Relaxed point defects in InSCdAs (R3m)

Each is one defect in a periodic cell, named by the atoms that it adds and removes. Nearby atoms may have rearranged, and its site needn't be the most stable one. Unless it was free, the lattice is the bulk crystal's, which may come from another functional.

One interstitial As atom (As13Cd12In12S12, charge -2, atomic moments summing to 0.6 μB), relaxed in r2SCAN+rVV10:
49
Lattice="-8.4641 2.4434 -6.8762 -2.116 -8.5518 -6.8762 -10.5802 1.2217 6.8762" pbc="T T T"
S -10.619 -6.136 -11.156
Cd -10.274 -3.729 -10.289
As -6.319 -3.657 -8.008
As -4.234 -7.303 -7.758
As -14.792 -3.688 -7.815
As -8.447 -7.192 -7.67
As -10.451 -3.729 -7.672
As -8.427 -0.026 -7.749
In -16.936 -4.897 -6.966
In -10.567 -1.244 -6.954
In -12.663 -4.859 -6.919
In -4.265 -4.831 -6.866
In -6.305 -1.296 -6.852
In -8.542 2.394 -6.79
In -8.378 -4.841 -6.49
As -6.699 -3.837 -4.753
S -14.561 -1.073 -4.584
S -12.904 -4.879 -4.393
S -3.743 -4.946 -4.393
S -16.869 -4.704 -4.449
S -18.863 -1.265 -4.44
S -10.562 -1.203 -4.411
S -6.125 -0.756 -4.388
S -12.665 2.459 -4.413
S -9.115 -5.282 -4.019
Cd -4.306 -2.49 -3.66
Cd -16.583 -2.243 -3.66
Cd -14.979 -6.139 -3.494
Cd -6.426 -6.103 -3.546
Cd -12.639 -2.453 -3.531
Cd -8.534 -2.523 -3.527
Cd -10.623 1.199 -3.471
Cd -14.788 1.285 -3.534
Cd -11.17 -6.446 -3.354
Cd -6.24 1.529 -3.407
As -4.159 -2.412 -1.032
As -12.693 -2.436 -0.931
As -8.468 -2.417 -0.926
As -14.803 1.209 -0.935
As -10.557 1.232 -0.873
As -10.682 -6.17 -0.797
In -6.286 -3.637 -0.24
In -10.583 -3.674 -0.081
In -12.675 0.009 -0.053
In -4.242 0.006 -0.079
In -8.419 0.017 -0.041
S -8.56 -0.183 2.484
S -12.679 0.002 2.475
Cd -10.684 -1.352 3.391

One interstitial In atom (As12Cd12In13S12, charge +3), loosely relaxed in r2SCAN+rVV10:
49
Lattice="-8.4641 2.4434 -6.8762 -2.116 -8.5518 -6.8762 -10.5802 1.2217 6.8762" pbc="T T T"
S -10.574 -6.111 -11.179
Cd -10.58 -3.663 -10.383
As -14.77 -3.681 -7.783
As -10.581 -3.72 -7.784
As -6.406 -3.695 -7.81
As -4.235 -7.314 -7.718
As -8.454 -0.012 -7.725
In -12.689 -4.897 -6.873
In -16.9 -4.847 -6.895
In -14.948 -1.302 -6.866
In -8.489 -4.904 -6.844
In -21.028 -4.813 -6.769
In -10.577 -1.374 -6.781
S -4.248 -4.957 -4.403
S -16.96 -4.859 -4.374
S -12.661 -4.866 -4.357
S -19.04 -1.263 -4.374
S -14.793 -1.212 -4.375
S -6.417 -1.202 -4.401
S -8.468 -4.891 -4.346
S -10.589 -1.212 -4.311
S -12.691 2.426 -4.303
Cd -14.817 -5.911 -3.584
Cd -4.453 -2.573 -3.565
Cd -10.578 -6.108 -3.508
Cd -6.386 -6.127 -3.51
Cd -8.499 -2.469 -3.509
Cd -16.906 -2.427 -3.544
Cd -12.704 -2.441 -3.507
Cd -14.817 1.209 -3.505
Cd -10.572 1.221 -3.475
Cd -6.339 1.218 -3.503
In -2.113 -1.214 -1.83
As -10.535 -6.082 -0.909
As -12.652 -2.456 -0.898
As -8.458 -2.402 -0.905
As -4.234 -2.446 -0.862
As -10.554 1.232 -0.87
As -6.387 1.244 -0.904
As -14.8 1.268 -0.896
In -12.679 0.01 -0.154
In -10.535 -3.661 -0.016
In -14.811 -3.496 -0.023
In -16.783 -0.078 -0.022
In -8.462 0.008 0.004
In -4.358 0.075 0.105
S -12.726 -0.016 2.522
S -8.428 0.018 2.52
Cd -10.419 -1.322 3.286

One interstitial In atom (As12Cd12In13S12, charge +1), loosely relaxed in r2SCAN+rVV10:
49
Lattice="-8.4641 2.4434 -6.8762 -2.116 -8.5518 -6.8762 -10.5802 1.2217 6.8762" pbc="T T T"
S -9.844 -5.691 -11.684
Cd -10.546 -3.566 -10.461
As -10.552 -3.711 -7.863
As -6.292 -3.638 -7.86
As -14.766 -3.659 -7.81
As -4.176 -7.409 -7.712
As -8.504 0.079 -7.712
In -12.683 -4.893 -6.981
In -8.387 -4.844 -7.027
In -16.824 -4.926 -6.915
In -10.659 -1.307 -6.929
In -6.383 -1.223 -6.913
In -9.888 1.616 -5.45
S -8.371 -4.831 -4.529
S -12.739 -5.03 -4.443
S -16.806 -4.901 -4.401
S -4.274 -4.948 -4.396
S -10.764 -1.53 -4.391
S -14.842 -1.237 -4.407
S -6.42 -1.236 -4.396
S -18.995 -1.115 -4.397
Cd -10.482 -6.05 -3.794
Cd -16.953 -2.46 -3.591
Cd -6.236 1.193 -3.588
Cd -14.823 -6.22 -3.485
Cd -6.403 -6.145 -3.527
Cd -12.888 -2.667 -3.509
Cd -8.531 -2.468 -3.526
Cd -4.359 -2.52 -3.537
Cd -15.118 1.172 -3.513
Cd -11.363 0.79 -3.307
As -10.162 -5.87 -1.207
As -6.369 1.267 -0.989
As -12.727 -2.476 -0.911
As -4.252 -2.455 -0.931
As -8.437 -2.41 -0.933
As -14.853 1.206 -0.914
As -10.643 1.184 -0.885
In -12.243 -7.076 -0.545
In -6.357 -3.671 -0.051
In -8.458 0.012 -0.111
In -4.338 -0.025 -0.053
In -14.825 -3.701 -0.036
In -10.56 -3.562 -0.034
In -12.761 -0.042 -0.001
S -8.622 0.04 2.427
S -12.821 -0.07 2.512
S -4.608 0.003 2.483
Cd -10.688 -1.18 3.39

S in place of one In atom (As12Cd12In11S13, charge +1), relaxed in r2SCAN+rVV10:
48
Lattice="-8.4641 2.4434 -6.8762 -2.116 -8.5518 -6.8762 -10.5802 1.2217 6.8762" pbc="T T T"
S -10.549 -6.086 -11.028
Cd -10.602 -3.706 -10.316
As -4.051 -7.413 -7.889
As -8.449 0.194 -7.895
As -14.924 -3.673 -7.785
As -6.395 -3.694 -7.764
As -10.563 -3.524 -7.716
In -17.013 -4.952 -6.88
In -8.531 -4.925 -6.91
In -12.716 -4.797 -6.946
In -10.571 -1.072 -6.84
S -16.953 -4.897 -4.364
S -8.491 -4.901 -4.374
S -4.242 -4.913 -4.372
S -12.71 -4.826 -4.41
S -19.067 -1.237 -4.364
S -14.824 -1.226 -4.378
S -6.383 -1.213 -4.376
S -10.569 -1.148 -4.337
S -12.63 2.422 -4.336
Cd -14.798 -6.111 -3.669
Cd -10.631 -6.137 -3.69
Cd -6.375 -6.122 -3.527
Cd -8.495 -2.457 -3.529
Cd -4.288 -2.469 -3.549
Cd -16.937 -2.446 -3.511
Cd -12.686 -2.398 -3.537
Cd -14.769 1.211 -3.535
Cd -6.399 1.229 -3.444
Cd -10.49 1.278 -3.397
As -10.741 -6.203 -1.032
As -8.53 -2.535 -0.91
As -4.262 -2.458 -0.927
As -12.711 -2.407 -0.922
As -14.79 1.191 -0.921
As -6.217 1.167 -0.843
As -10.512 1.261 -0.8
In -8.394 -0.061 -0.071
In -14.781 -3.655 -0.012
In -10.68 -3.708 -0.004
In -6.375 -3.678 -0.026
In -4.096 -0.063 0.037
In -16.907 0.02 -0.016
In -12.644 0.032 -0.028
S -12.736 -0.019 2.494
S -8.42 -0.04 2.465
Cd -10.579 -1.204 3.202
S -10.546 1.236 6.59

Cd in place of one S atom (As12Cd13In12S11, charge +2), relaxed in r2SCAN+rVV10:
48
Lattice="-8.4641 2.4434 -6.8762 -2.116 -8.5518 -6.8762 -10.5802 1.2217 6.8762" pbc="T T T"
In -10.593 -6.114 -13.169
Cd -10.565 -3.146 -10.39
Cd -10.609 -6.128 -9.986
As -10.597 -3.747 -7.841
As -6.348 -3.665 -7.797
As -14.854 -3.643 -7.809
As -4.102 -7.387 -7.648
As -8.451 0.146 -7.649
In -10.554 -1.205 -7.026
In -16.938 -4.871 -6.902
In -12.778 -4.871 -6.928
In -8.432 -4.866 -6.894
S -10.615 -1.349 -4.484
S -16.756 -4.892 -4.354
S -12.646 -4.924 -4.412
S -8.523 -4.922 -4.377
S -4.298 -4.849 -4.433
S -6.35 -1.301 -4.435
S -14.809 -1.223 -4.402
S -18.962 -1.073 -4.353
Cd -4.191 -2.422 -3.573
Cd -11.078 0.936 -3.573
Cd -6.385 -6.105 -3.533
Cd -12.751 -2.514 -3.527
Cd -8.482 -2.477 -3.532
Cd -16.92 -2.441 -3.52
Cd -5.882 0.967 -3.51
Cd -14.901 1.205 -3.529
Cd -14.654 -6.167 -3.411
Cd -10.609 -6.127 -3.369
As -4.233 -2.441 -0.968
As -6.432 1.25 -0.964
As -10.521 1.253 -1.016
As -12.668 -2.45 -0.922
As -8.463 -2.498 -0.933
As -14.806 1.247 -0.924
As -10.696 -6.177 -0.709
In -14.803 -3.664 -0.096
In -8.489 -0.087 -0.052
In -16.929 0.01 -0.098
In -12.704 -0.003 -0.106
In -4.207 0.019 -0.149
In -10.57 -3.685 -0.025
In -6.323 -3.655 -0.047
S -12.653 0.025 2.439
S -4.362 0.034 2.393
S -8.471 0.06 2.464
Cd -10.552 -1.059 3.463

Cd in place of one S atom (As12Cd13In12S11, charge +4), relaxed in r2SCAN+rVV10:
48
Lattice="-8.4641 2.4434 -6.8762 -2.116 -8.5518 -6.8762 -10.5802 1.2217 6.8762" pbc="T T T"
Cd -10.547 -3.044 -10.226
Cd -10.595 -6.117 -8.879
As -4.287 -7.276 -7.82
As -14.876 -3.643 -7.824
As -6.287 -3.631 -7.817
As -8.447 -0.078 -7.822
As -10.585 -3.693 -7.696
In -10.637 -1.079 -6.951
In -16.934 -4.911 -6.933
In -12.847 -4.823 -6.848
In -8.318 -4.802 -6.833
S -10.602 -1.306 -4.455
S -12.784 2.465 -4.456
S -12.658 -4.925 -4.377
S -8.42 -4.863 -4.364
S -4.243 -4.889 -4.429
S -16.864 -4.848 -4.415
S -18.977 -1.191 -4.416
S -14.8 -1.216 -4.401
S -6.353 -1.233 -4.431
Cd -14.777 -6.102 -3.571
Cd -12.747 -2.506 -3.582
Cd -4.231 -2.445 -3.633
Cd -14.896 1.207 -3.583
Cd -10.514 -6.073 -3.533
Cd -6.334 -6.111 -3.534
Cd -16.894 -2.427 -3.529
Cd -8.457 -2.432 -3.536
Cd -11.179 0.878 -3.384
Cd -5.786 0.934 -3.347
As -4.314 -2.487 -1.018
As -12.663 -2.443 -0.98
As -14.796 1.252 -0.981
As -10.548 -6.092 -0.911
As -8.478 -2.512 -0.949
As -10.577 1.222 -0.87
As -6.375 1.233 -0.821
In -10.606 -3.661 -0.057
In -14.758 -3.617 -0.074
In -4.136 -0.115 -0.076
In -16.859 0.023 -0.077
In -6.385 -3.686 -0.017
In -8.48 -0.164 0.025
In -12.822 -0.071 -0.03
S -12.679 0.01 2.462
S -8.479 0.05 2.497
Cd -10.557 -1.198 3.302
In -10.595 1.21 6.334

Cd in place of one S atom (As12Cd13In12S11, charge -2), relaxed in r2SCAN+rVV10:
48
Lattice="-8.4641 2.4434 -6.8762 -2.116 -8.5518 -6.8762 -10.5802 1.2217 6.8762" pbc="T T T"
In -10.117 -5.841 -12.788
Cd -10.615 -3.597 -10.92
Cd -10.724 -6.202 -9.905
As -10.566 -3.656 -8.034
As -14.761 -3.66 -7.819
As -6.335 -3.659 -7.829
As -3.925 -7.529 -7.567
As -8.481 0.363 -7.566
In -4.275 -5.017 -6.978
In -12.633 -4.901 -6.987
In -8.474 -4.893 -7.047
In -10.483 -1.205 -7.001
In -6.478 -1.197 -6.978
In -16.873 -4.852 -6.93
S -8.498 -4.905 -4.489
S -16.71 -4.897 -4.381
S -12.667 -4.899 -4.427
S -4.37 -4.811 -4.439
S -6.348 -1.386 -4.44
S -10.656 -1.336 -4.429
S -14.822 -1.228 -4.385
S -18.946 -1.026 -4.379
S -12.83 2.433 -4.427
Cd -6.298 1.15 -4.045
Cd -6.397 -6.124 -3.555
Cd -16.965 -2.462 -3.556
Cd -8.502 -2.476 -3.553
Cd -10.572 -6.106 -3.508
Cd -12.748 -2.498 -3.472
Cd -14.884 1.201 -3.472
Cd -4.304 -2.49 -3.408
Cd -10.905 1.032 -3.441
Cd -14.695 -6.14 -3.323
As -6.326 1.227 -1.157
As -10.548 -6.089 -0.893
As -12.73 -2.469 -0.851
As -8.437 -2.4 -0.941
As -14.852 1.212 -0.85
As -4.229 -2.443 -0.829
As -10.749 1.125 -0.76
In -10.529 -3.632 -0.053
In -8.443 0.063 -0.11
In -4.166 0.072 -0.123
In -6.353 -3.666 -0.047
In -12.827 -0.072 0.169
S -8.459 0.029 2.45
S -12.766 -0.04 2.673
Cd -10.551 -1.102 3.554

Cd in place of one S atom (As12Cd13In12S11, charge -4), relaxed in r2SCAN+rVV10:
48
Lattice="-8.4641 2.4434 -6.8762 -2.116 -8.5518 -6.8762 -10.5802 1.2217 6.8762" pbc="T T T"
In -10.578 -6.105 -12.401
Cd -10.494 -3.653 -10.826
Cd -10.58 -6.112 -9.514
As -10.548 -3.52 -7.931
As -14.798 -3.664 -7.812
As -6.319 -3.651 -7.792
As -3.89 -7.549 -7.652
As -8.481 0.402 -7.651
In -4.255 -5.057 -6.974
In -12.618 -4.901 -7.025
In -8.481 -4.9 -7.05
In -17.007 -4.797 -7.008
In -6.503 -1.16 -6.979
In -10.445 -1.143 -6.877
S -12.671 -4.952 -4.472
S -8.498 -4.909 -4.478
S -16.711 -4.849 -4.457
S -18.901 -1.05 -4.455
S -4.304 -4.85 -4.423
S -6.355 -1.305 -4.428
S -14.813 -1.221 -4.398
S -10.675 -1.377 -4.33
S -12.871 2.437 -4.32
Cd -10.579 1.216 -3.953
Cd -6.294 1.284 -3.942
Cd -6.379 -6.099 -3.551
Cd -8.474 -2.478 -3.554
Cd -12.776 -2.565 -3.48
Cd -16.951 -2.456 -3.528
Cd -4.295 -2.478 -3.464
Cd -14.957 1.214 -3.482
Cd -14.758 -6.144 -3.377
Cd -10.561 -6.103 -3.4
As -10.684 1.167 -1.024
As -6.198 1.17 -1.049
As -12.725 -2.49 -0.862
As -8.458 -2.431 -0.938
As -4.202 -2.426 -0.852
As -14.867 1.226 -0.863
As -10.86 -6.271 -0.797
In -8.438 0.078 -0.155
In -10.547 -3.777 -0.131
In -6.328 -3.652 -0.073
In -12.749 -0.028 0.023
In -4.089 0.074 0.009
S -8.509 0.052 2.399
S -12.764 -0.039 2.551
Cd -10.584 -1.156 3.5

Cd in place of one S atom (As12Cd13In12S11, charge +1, atomic moments summing to 0.5 μB), loosely relaxed in r2SCAN+rVV10:
48
Lattice="-8.4641 2.4434 -6.8762 -2.116 -8.5518 -6.8762 -10.5802 1.2217 6.8762" pbc="T T T"
Cd -10.644 -3.271 -10.395
Cd -10.802 -6.057 -9.936
As -6.319 -3.725 -7.812
As -14.802 -3.643 -7.808
As -10.564 -3.641 -7.768
As -8.405 0.118 -7.708
As -3.944 -7.488 -7.546
In -10.522 -1.145 -6.966
In -16.88 -4.862 -6.886
In -8.441 -4.904 -6.928
In -12.711 -4.836 -6.905
In -8.213 2.291 -6.173
S -12.669 -4.92 -4.382
S -8.529 -4.931 -4.395
S -4.327 -4.801 -4.427
S -10.622 -1.282 -4.418
S -6.352 -1.319 -4.442
S -14.824 -1.226 -4.4
S -16.762 -4.935 -4.34
S -19.012 -1.135 -4.345
Cd -6.244 1.15 -3.853
Cd -6.382 -6.092 -3.535
Cd -16.938 -2.479 -3.539
Cd -12.752 -2.503 -3.515
Cd -8.476 -2.484 -3.543
Cd -4.201 -2.388 -3.547
Cd -11.194 0.982 -3.513
Cd -14.934 1.209 -3.522
Cd -10.613 -6.134 -3.383
Cd -14.673 -6.169 -3.322
As -6.372 1.256 -1.118
As -10.504 1.264 -0.975
As -12.675 -2.452 -0.905
As -8.459 -2.478 -0.935
As -4.217 -2.427 -0.943
As -14.804 1.244 -0.913
As -10.628 -6.163 -0.733
In -4.166 0.059 -0.2
In -14.785 -3.742 -0.084
In -6.32 -3.645 -0.055
In -16.918 -0.059 -0.102
In -12.699 -0.006 -0.081
In -8.395 -0.045 -0.096
In -10.561 -3.675 -0.017
S -8.487 0.056 2.432
S -4.429 0.062 2.364
S -12.661 0.04 2.458
Cd -10.568 -1.118 3.412

Cd in place of one S atom (As12Cd13In12S11, charge -1, atomic moments summing to 0.5 μB), relaxed in r2SCAN+rVV10:
48
Lattice="-8.4641 2.4434 -6.8762 -2.116 -8.5518 -6.8762 -10.5802 1.2217 6.8762" pbc="T T T"
In -10.227 -5.946 -12.792
Cd -10.661 -3.591 -10.875
Cd -10.694 -6.172 -9.871
As -10.557 -3.663 -8
As -14.777 -3.66 -7.812
As -6.352 -3.67 -7.826
As -3.928 -7.505 -7.573
As -8.462 0.331 -7.591
In -8.477 -4.892 -6.977
In -10.485 -1.189 -7.021
In -16.875 -4.857 -6.897
In -12.64 -4.841 -6.944
S -12.83 2.45 -4.455
S -16.75 -4.919 -4.353
S -12.669 -4.904 -4.402
S -8.533 -4.928 -4.425
S -4.376 -4.79 -4.444
S -6.335 -1.4 -4.441
S -10.64 -1.324 -4.443
S -14.829 -1.231 -4.395
S -18.996 -1.067 -4.355
Cd -6.308 1.116 -4.015
Cd -16.972 -2.467 -3.553
Cd -6.392 -6.114 -3.55
Cd -12.748 -2.491 -3.488
Cd -8.493 -2.479 -3.55
Cd -4.229 -2.445 -3.469
Cd -10.963 1.016 -3.489
Cd -14.883 1.199 -3.486
Cd -10.611 -6.13 -3.423
Cd -14.705 -6.15 -3.335
As -6.341 1.247 -1.138
As -12.711 -2.468 -0.873
As -8.444 -2.417 -0.935
As -4.221 -2.438 -0.877
As -14.84 1.226 -0.87
As -10.587 -6.11 -0.784
As -10.617 1.202 -0.84
In -4.155 0.067 -0.158
In -14.853 -3.765 -0.102
In -6.341 -3.661 -0.057
In -17.03 0.008 -0.099
In -8.396 0.024 -0.07
In -10.535 -3.631 -0.024
In -12.766 -0.04 0.03
S -8.469 0.029 2.472
S -12.704 0.001 2.552
Cd -10.573 -1.115 3.527

Cd in place of one S atom (As12Cd13In12S11, charge -3, atomic moments summing to 0.6 μB), loosely relaxed in r2SCAN+rVV10:
48
Lattice="-8.4641 2.4434 -6.8762 -2.116 -8.5518 -6.8762 -10.5802 1.2217 6.8762" pbc="T T T"
In -10.508 -6.067 -12.477
Cd -10.504 -3.621 -10.888
Cd -10.594 -6.121 -9.614
As -10.58 -3.635 -7.964
As -14.796 -3.668 -7.808
As -6.345 -3.667 -7.793
As -3.941 -7.538 -7.594
As -8.496 0.349 -7.597
In -4.266 -5.026 -6.962
In -12.66 -4.92 -6.97
In -8.489 -4.905 -6.994
In -16.965 -4.82 -6.961
In -10.483 -1.201 -6.961
In -6.48 -1.186 -6.967
S -16.683 -4.865 -4.408
S -12.658 -4.94 -4.427
S -8.489 -4.901 -4.439
S -4.307 -4.83 -4.417
S -10.67 -1.377 -4.406
S -6.34 -1.319 -4.42
S -14.816 -1.221 -4.4
S -18.901 -1.018 -4.41
S -12.873 2.445 -4.397
Cd -10.604 1.205 -3.956
Cd -6.271 1.257 -4.01
Cd -8.485 -2.449 -3.554
Cd -6.363 -6.118 -3.549
Cd -16.951 -2.456 -3.528
Cd -12.765 -2.528 -3.483
Cd -4.261 -2.459 -3.478
Cd -14.924 1.21 -3.481
Cd -10.55 -6.094 -3.378
Cd -14.713 -6.157 -3.345
As -6.315 1.199 -1.087
As -10.669 1.174 -1.019
As -12.723 -2.486 -0.863
As -8.464 -2.428 -0.936
As -4.218 -2.434 -0.871
As -14.858 1.22 -0.862
As -10.776 -6.228 -0.767
In -10.544 -3.739 -0.087
In -6.342 -3.657 -0.073
In -8.477 0.048 -0.098
In -4.161 0.071 -0.076
In -12.74 -0.029 0.008
S -8.495 0.06 2.444
S -12.727 -0.016 2.548
Cd -10.577 -1.11 3.529

Cd in place of one As atom (As11Cd13In12S12, charge +1), relaxed in r2SCAN+rVV10:
48
Lattice="-8.4641 2.4434 -6.8762 -2.116 -8.5518 -6.8762 -10.5802 1.2217 6.8762" pbc="T T T"
S -10.599 -5.996 -11.134
Cd -10.619 -3.562 -10.242
As -4.412 -7.131 -7.828
As -14.633 -3.706 -7.808
As -6.447 -3.598 -7.839
As -10.503 -3.502 -7.653
As -8.424 0.379 -7.693
In -16.666 -5.129 -7.187
In -8.47 -4.972 -7.004
In -6.464 -1.162 -6.914
In -10.507 -1.023 -6.856
In -12.54 -4.848 -6.813
In -2.334 -8.145 -6.721
S -16.974 -4.87 -4.606
S -8.376 -4.923 -4.443
S -4.215 -4.832 -4.404
S -14.773 -1.326 -4.413
S -6.406 -1.235 -4.379
S -12.696 2.428 -4.394
S -12.58 -4.954 -4.252
S -10.546 -1.156 -4.336
S -19.07 -1.156 -4.241
Cd -10.412 -6.303 -3.988
Cd -14.881 -6.045 -3.575
Cd -16.934 -2.49 -3.578
Cd -6.322 1.231 -3.58
Cd -6.267 -6.135 -3.543
Cd -8.496 -2.488 -3.486
Cd -12.629 -2.446 -3.51
Cd -4.27 -2.406 -3.525
Cd -14.753 1.103 -3.546
Cd -10.599 1.265 -3.44
Cd -10.45 -6.288 -1.094
As -6.428 1.108 -0.956
As -8.633 -2.78 -0.881
As -12.724 -2.362 -0.902
As -4.246 -2.435 -0.906
As -14.782 0.979 -0.946
As -10.522 1.269 -0.835
In -8.536 -0.266 -0.161
In -6.355 -3.718 -0.051
In -14.889 -3.464 -0.047
In -12.609 0.024 0.033
In -4.283 -0.001 -0.042
In -10.924 -3.83 0.158
S -8.424 -0.192 2.404
S -12.711 0.047 2.544
Cd -10.607 -1.148 3.458

Cd in place of one As atom (As11Cd13In12S12, charge -1), relaxed in r2SCAN+rVV10:
48
Lattice="-8.4641 2.4434 -6.8762 -2.116 -8.5518 -6.8762 -10.5802 1.2217 6.8762" pbc="T T T"
S -10.525 -6.08 -11.1
Cd -10.647 -3.63 -10.328
As -6.431 -3.715 -7.881
As -15.126 -3.773 -7.745
As -10.683 -3.517 -7.733
As -3.879 -7.452 -7.631
As -8.391 0.366 -7.636
In -8.584 -4.949 -7.137
In -4.337 -4.955 -6.989
In -12.828 -4.809 -6.959
In -6.457 -1.282 -6.991
In -10.494 -1.041 -6.916
In -17.444 -5.176 -6.769
In -20.325 -4.409 -6.687
S -8.438 -4.868 -4.62
S -12.784 -4.856 -4.43
S -4.299 -4.903 -4.412
S -6.395 -1.268 -4.416
S -14.828 -1.231 -4.442
S -10.593 -1.191 -4.376
S -12.677 2.42 -4.372
S -16.892 -4.968 -4.272
S -19.098 -1.158 -4.278
Cd -10.683 -6.174 -3.829
Cd -16.952 -2.456 -3.603
Cd -4.271 -2.464 -3.557
Cd -6.419 -6.115 -3.522
Cd -8.507 -2.497 -3.524
Cd -12.71 -2.426 -3.511
Cd -14.803 1.199 -3.51
Cd -10.556 1.235 -3.486
Cd -6.344 1.146 -3.447
Cd -14.796 -6.146 -3.341
Cd -9.355 -5.404 -1.664
As -8.715 -2.661 -0.871
As -4.265 -2.457 -0.929
As -12.835 -2.36 -0.903
As -14.808 1.061 -0.902
As -6.275 1.066 -0.852
As -10.524 1.255 -0.867
In -6.42 -3.705 -0.101
In -8.464 -0.154 -0.086
In -12.636 0.035 0.022
In -4.038 -0.008 -0.035
In -11.087 -3.969 0.098
S -8.481 -0.099 2.443
S -12.7 -0.006 2.539
Cd -10.604 -1.199 3.528

Cd in place of one As atom (As11Cd13In12S12, charge -3), loosely relaxed in r2SCAN+rVV10:
48
Lattice="-8.4641 2.4434 -6.8762 -2.116 -8.5518 -6.8762 -10.5802 1.2217 6.8762" pbc="T T T"
In -10.528 -6.099 -13.522
S -10.668 -6.163 -10.998
Cd -10.555 -3.633 -10.377
As -10.576 -3.759 -7.776
As -14.831 -3.631 -7.819
As -6.128 -3.536 -7.762
As -4.249 -7.423 -7.687
As -8.568 0.008 -7.694
In -8.287 -4.783 -7.094
In -12.777 -4.947 -7.048
In -10.604 -1.328 -6.924
In -17.145 -4.461 -6.758
S -8.331 -4.804 -4.586
S -12.781 -4.861 -4.54
S -4.2 -4.888 -4.402
S -10.613 -1.275 -4.386
S -14.749 -1.177 -4.404
S -6.331 -1.186 -4.404
S -12.757 2.446 -4.386
S -16.847 -4.871 -4.212
S -18.997 -1.168 -4.24
Cd -10.502 -6.045 -3.908
Cd -6.354 -6.091 -3.536
Cd -16.856 -2.392 -3.475
Cd -8.449 -2.446 -3.536
Cd -4.227 -2.439 -3.524
Cd -10.717 1.144 -3.474
Cd -6.306 1.228 -3.489
Cd -14.732 -6.165 -3.433
Cd -12.724 -2.519 -3.407
Cd -14.895 1.252 -3.408
Cd -10.842 -6.307 -1.381
As -8.457 -2.472 -0.944
As -4.182 -2.414 -0.909
As -10.748 1.122 -0.881
As -6.413 1.27 -0.888
As -12.435 -2.616 -0.808
As -14.83 1.543 -0.806
In -8.551 -0.035 -0.164
In -14.653 -3.723 -0.096
In -6.295 -3.624 -0.107
In -12.951 -0.147 -0.135
In -4.313 0.034 -0.051
In -16.9 0.171 -0.099
In -10.335 -4.088 0.079
S -8.492 -0.077 2.342
S -12.712 -0.01 2.462
Cd -10.591 -1.141 3.435

Cd in place of one As atom (As11Cd13In12S12, charge -2, atomic moments summing to 0.5 μB), loosely relaxed in r2SCAN+rVV10:
48
Lattice="-8.4641 2.4434 -6.8762 -2.116 -8.5518 -6.8762 -10.5802 1.2217 6.8762" pbc="T T T"
S -10.595 -6.118 -11.066
Cd -10.554 -3.601 -10.369
As -10.607 -3.694 -7.774
As -14.937 -3.64 -7.811
As -6.224 -3.588 -7.766
As -4.23 -7.346 -7.713
As -8.482 0.008 -7.716
In -12.821 -4.887 -7.061
In -8.382 -4.84 -7.076
In -10.576 -1.267 -6.906
In -17.204 -4.614 -6.721
In -8.513 2.416 -6.692
S -12.777 -4.82 -4.553
S -8.393 -4.842 -4.567
S -4.217 -4.879 -4.385
S -14.744 -1.177 -4.399
S -10.578 -1.24 -4.379
S -6.329 -1.211 -4.384
S -12.709 2.455 -4.378
S -16.829 -4.875 -4.194
S -18.991 -1.146 -4.213
Cd -10.573 -6.097 -3.949
Cd -14.698 -6.147 -3.465
Cd -6.376 -6.08 -3.534
Cd -8.45 -2.475 -3.533
Cd -16.848 -2.388 -3.485
Cd -4.212 -2.434 -3.515
Cd -10.649 1.181 -3.476
Cd -6.277 1.212 -3.488
Cd -12.701 -2.484 -3.426
Cd -14.852 1.248 -3.427
Cd -10.82 -6.282 -1.386
As -8.509 -2.567 -0.935
As -4.188 -2.419 -0.9
As -10.66 1.176 -0.888
As -6.385 1.21 -0.893
As -12.496 -2.544 -0.82
As -14.795 1.449 -0.82
In -8.528 -0.111 -0.184
In -14.699 -3.645 -0.069
In -6.311 -3.642 -0.087
In -12.834 -0.08 -0.118
In -16.855 0.096 -0.067
In -4.265 0.024 -0.03
In -10.493 -4.06 0.131
S -8.451 -0.101 2.322
S -12.691 0.004 2.474
Cd -10.56 -1.112 3.407

Cd in place of one In atom (As12Cd13In11S12, charge -1), relaxed in r2SCAN+rVV10:
48
Lattice="-8.4641 2.4434 -6.8762 -2.116 -8.5518 -6.8762 -10.5802 1.2217 6.8762" pbc="T T T"
Cd -10.569 -6.104 -13.701
S -10.582 -6.109 -11.16
Cd -10.583 -3.673 -10.386
As -4.205 -7.36 -7.783
As -14.789 -3.662 -7.788
As -10.581 -3.661 -7.769
As -6.331 -3.653 -7.788
As -8.479 0.038 -7.786
In -16.938 -4.85 -6.956
In -12.684 -4.896 -6.914
In -8.447 -4.874 -6.941
In -10.552 -1.211 -6.936
S -16.935 -4.886 -4.411
S -12.698 -4.891 -4.386
S -8.45 -4.877 -4.402
S -4.227 -4.885 -4.403
S -19.049 -1.228 -4.413
S -14.819 -1.225 -4.393
S -10.586 -1.218 -4.389
S -6.346 -1.217 -4.403
S -12.699 2.439 -4.387
Cd -14.837 -6.106 -3.498
Cd -10.568 -6.1 -3.502
Cd -6.341 -6.11 -3.528
Cd -16.95 -2.454 -3.524
Cd -4.244 -2.451 -3.517
Cd -12.702 -2.446 -3.516
Cd -8.463 -2.434 -3.527
Cd -14.821 1.22 -3.513
Cd -10.577 1.227 -3.506
Cd -6.357 1.223 -3.511
As -10.597 -6.119 -0.913
As -12.696 -2.455 -0.903
As -8.454 -2.425 -0.91
As -4.227 -2.436 -0.9
As -14.825 1.233 -0.901
As -10.607 1.208 -0.887
As -6.348 1.223 -0.894
In -14.818 -3.709 -0.078
In -10.558 -3.692 -0.082
In -6.339 -3.658 -0.055
In -16.971 0.02 -0.077
In -4.21 0.026 -0.059
In -12.727 -0.015 -0.038
In -8.467 0.015 -0.039
S -12.704 -0.003 2.49
S -8.471 0 2.489
Cd -10.592 -1.245 3.374
